Relaxed structures: P63mc CdS(10-10) on P63/mmc Sc2O2S(0001)

3 cells of CdS(10-10) on 8 of Sc2O2S(0001), with [0001] along [11-20]; the film is strained by +4.3% and −1.8% in the plane and −1.1% along its normal. The learned potential PET-MAD placed the film on the substrate, for up to three pairs of terminations. DFT then relaxed up to 6 Å on each side of the interface, with the rest of the substrate held and the rest of the film rigid, and the same atoms of each slab alone.

The interface (36 Cd, 48 O, 60 S and 48 Sc atoms), relaxed in r2SCAN+rVV10:
192
Lattice="7.0548 0 0 0 12.2192 0 0 0 51.84" pbc="T T F"
O 3.525 2.038 6.69
O 7.052 2.038 6.69
O 1.761 5.092 6.69
O 5.288 5.092 6.69
O 3.525 8.147 6.69
O 7.052 8.147 6.69
O 1.761 11.202 6.69
O 5.288 11.202 6.69
Sc 1.759 1.018 7.266
Sc 5.287 1.018 7.266
Sc 3.523 4.072 7.266
Sc 7.051 4.072 7.266
Sc 1.759 7.127 7.266
Sc 5.287 7.127 7.266
Sc 3.523 10.182 7.266
Sc 7.051 10.182 7.266
S 3.523 -0.001 9.05
S 7.051 -0.001 9.05
S 1.76 3.054 9.05
S 5.287 3.054 9.05
S 3.523 6.109 9.05
S 7.051 6.109 9.05
S 1.76 9.163 9.05
S 5.287 9.163 9.05
Sc 1.76 1.016 10.838
Sc 5.288 1.016 10.838
Sc 3.524 4.071 10.838
Sc 7.051 4.071 10.838
Sc 1.76 7.126 10.838
Sc 5.288 7.126 10.838
Sc 3.524 10.181 10.838
Sc 7.051 10.181 10.838
O 3.523 2.036 11.353
O 7.051 2.036 11.353
O 1.76 5.091 11.353
O 5.287 5.091 11.353
O 3.523 8.146 11.353
O 7.051 8.146 11.353
O 1.76 11.201 11.353
O 5.287 11.201 11.353
O 1.764 1.018 12.984
O 5.291 1.018 12.984
O 0 4.073 12.984
O 3.527 4.073 12.984
O 1.764 7.128 12.984
O 5.291 7.128 12.984
O 0 10.183 12.984
O 3.527 10.183 12.984
Sc 0 2.036 13.507
Sc 3.527 2.036 13.507
Sc 1.764 5.091 13.507
Sc 5.291 5.091 13.507
Sc 0 8.146 13.507
Sc 3.527 8.146 13.507
Sc 1.764 11.201 13.507
Sc 5.291 11.201 13.507
S 0 0 15.3
S 3.527 0 15.3
S 1.764 3.055 15.3
S 5.291 3.055 15.3
S 0 6.11 15.3
S 3.527 6.11 15.3
S 1.764 9.164 15.3
S 5.291 9.164 15.3
Sc 0 2.036 17.093
Sc 3.527 2.036 17.093
Sc 1.764 5.091 17.093
Sc 5.291 5.091 17.093
Sc 0 8.146 17.093
Sc 3.527 8.146 17.093
Sc 1.764 11.201 17.093
Sc 5.291 11.201 17.093
O 1.764 1.018 17.616
O 5.291 1.018 17.616
O 0 4.073 17.616
O 3.527 4.073 17.616
O 1.764 7.128 17.616
O 5.291 7.128 17.616
O 0 10.183 17.616
O 3.527 10.183 17.616
O 0.002 2.035 19.244
O 3.528 2.043 19.233
O 1.761 5.094 19.246
O 5.296 5.093 19.245
O 0.003 8.142 19.246
O 3.519 8.144 19.235
O 1.764 11.199 19.24
O 5.294 11.204 19.237
Sc 1.766 1.019 19.746
Sc 5.292 1.021 19.747
Sc 3.528 10.175 19.749
Sc 0.001 4.075 19.775
Sc 3.53 4.078 19.753
Sc 1.759 7.131 19.773
Sc 5.289 7.131 19.758
Sc 0.002 10.179 19.77
S 3.538 0.031 21.509
S 3.52 6.139 21.54
S 5.276 9.165 21.515
S 1.762 3.062 21.55
S 5.296 3.058 21.552
S 0.006 6.096 21.588
S 1.76 9.168 21.591
S 0.018 12.173 21.554
Sc 3.557 4.147 23.242
Sc 3.586 10.156 23.229
Sc 1.785 1.042 23.26
Sc 5.279 1.004 23.278
Sc 5.283 7.114 23.295
Sc 1.647 7.123 23.448
Sc 0.029 4.019 23.527
Sc 7.043 10.266 23.5
O 7.027 1.883 23.751
O 6.922 8.284 23.791
O 1.83 5.08 23.886
O 5.303 5.101 23.911
O 5.208 11.224 23.858
O 2.054 11.277 23.922
O 3.49 2.149 24.009
O 3.501 8.037 24.038
S 0.514 3.171 26.188
S 0.741 7.071 26.223
S 0.247 11.142 26.151
Cd 2.999 2.985 26.273
Cd 3.219 7.221 26.347
Cd 2.713 11.229 26.312
Cd 6.602 1.087 27.243
S 4.164 5.059 27.228
S 4.019 0.949 27.287
Cd 6.697 9.039 27.327
S 4.11 9.323 27.303
Cd 6.743 5.15 27.42
S 0.537 1.023 29.616
Cd 3.186 5.104 29.608
Cd 3.103 1.03 29.688
S 0.579 9.164 29.689
Cd 3.136 9.178 29.669
S 0.626 5.097 29.757
S 4.093 3.068 30.846
Cd 6.672 3.056 30.84
S 4.093 7.141 30.846
Cd 6.672 7.129 30.84
S 4.093 11.214 30.846
Cd 6.672 11.202 30.84
S 0.568 3.065 33.202
Cd 3.144 3.059 33.207
S 0.568 7.138 33.202
Cd 3.144 7.133 33.207
S 0.568 11.211 33.202
Cd 3.144 11.205 33.207
S 4.093 1.031 34.4
Cd 6.672 1.02 34.394
S 4.093 5.104 34.4
Cd 6.672 5.093 34.394
S 4.093 9.177 34.4
Cd 6.672 9.166 34.394
S 0.568 1.028 36.755
Cd 3.144 1.023 36.761
S 0.568 5.101 36.755
Cd 3.144 5.096 36.761
S 0.568 9.174 36.755
Cd 3.144 9.169 36.761
Cd 6.672 3.056 37.948
Cd 6.672 7.129 37.948
Cd 6.672 11.202 37.948
S 4.093 3.068 37.953
S 4.093 7.141 37.953
S 4.093 11.214 37.953
S 0.568 3.065 40.309
Cd 3.144 3.059 40.314
S 0.568 7.138 40.309
Cd 3.144 7.133 40.314
S 0.568 11.211 40.309
Cd 3.144 11.205 40.314
Cd 6.62 1.027 41.435
Cd 6.62 5.1 41.435
Cd 6.62 9.173 41.435
S 4.057 1.025 41.527
S 4.057 5.098 41.527
S 4.057 9.171 41.527
S 0.467 1.029 43.845
S 0.467 5.102 43.845
S 0.467 9.175 43.845
Cd 3.097 1.026 43.949
Cd 3.097 5.1 43.949
Cd 3.097 9.173 43.949
Cd 6.178 3.064 44.441
Cd 6.178 7.137 44.441
Cd 6.178 11.21 44.441
S 3.881 3.063 45.174
S 3.881 7.136 45.174
S 3.881 11.209 45.174

The strained slab of P63mc CdS(10-10) alone (36 Cd and 36 S atoms), relaxed in r2SCAN+rVV10:
72
Lattice="7.0548 0 0 0 12.2192 0 0 0 33.6" pbc="T T F"
S 0.362 3.064 7.207
S 0.361 7.137 7.206
S 0.362 11.21 7.207
Cd 2.659 3.067 7.937
Cd 2.659 7.14 7.937
Cd 2.659 11.213 7.937
Cd 6.629 1.028 8.426
Cd 6.629 5.1 8.426
Cd 6.63 9.174 8.426
S 4 1.031 8.532
S 3.999 5.103 8.532
S 3.999 9.177 8.532
S 0.531 1.023 10.851
Cd 3.094 1.03 10.939
S 0.531 5.096 10.852
Cd 3.095 5.103 10.939
S 0.532 9.169 10.851
Cd 3.095 9.176 10.939
S 4.096 3.068 12.066
Cd 6.675 3.056 12.06
S 4.096 7.141 12.066
Cd 6.675 7.129 12.06
S 4.096 11.214 12.066
Cd 6.675 11.202 12.06
S 0.571 3.064 14.421
Cd 3.147 3.059 14.427
S 0.571 7.138 14.421
Cd 3.147 7.132 14.427
S 0.571 11.211 14.421
Cd 3.147 11.205 14.427
S 4.096 1.031 15.619
Cd 6.675 1.02 15.614
S 4.096 5.104 15.619
Cd 6.675 5.093 15.614
S 4.096 9.177 15.619
Cd 6.675 9.166 15.614
S 0.571 1.028 17.975
Cd 3.147 1.023 17.98
S 0.571 5.101 17.975
Cd 3.147 5.096 17.98
S 0.571 9.174 17.975
Cd 3.147 9.169 17.98
S 4.096 3.068 19.173
Cd 6.675 3.056 19.168
S 4.096 7.141 19.173
Cd 6.675 7.129 19.168
S 4.096 11.214 19.173
Cd 6.675 11.202 19.168
S 0.571 3.064 21.529
Cd 3.147 3.059 21.534
S 0.571 7.138 21.529
Cd 3.147 7.132 21.534
S 0.571 11.211 21.529
Cd 3.147 11.205 21.534
S 4.06 1.025 22.747
Cd 6.623 1.026 22.655
S 4.06 5.098 22.747
Cd 6.623 5.1 22.655
S 4.06 9.171 22.747
Cd 6.623 9.173 22.655
S 0.47 1.028 25.065
S 0.47 5.102 25.065
S 0.47 9.175 25.065
Cd 3.101 1.026 25.169
Cd 3.101 5.099 25.169
Cd 3.101 9.172 25.169
Cd 6.181 3.064 25.661
Cd 6.181 7.137 25.661
Cd 6.181 11.21 25.661
S 3.884 3.063 26.394
S 3.884 7.136 26.394
S 3.884 11.209 26.394
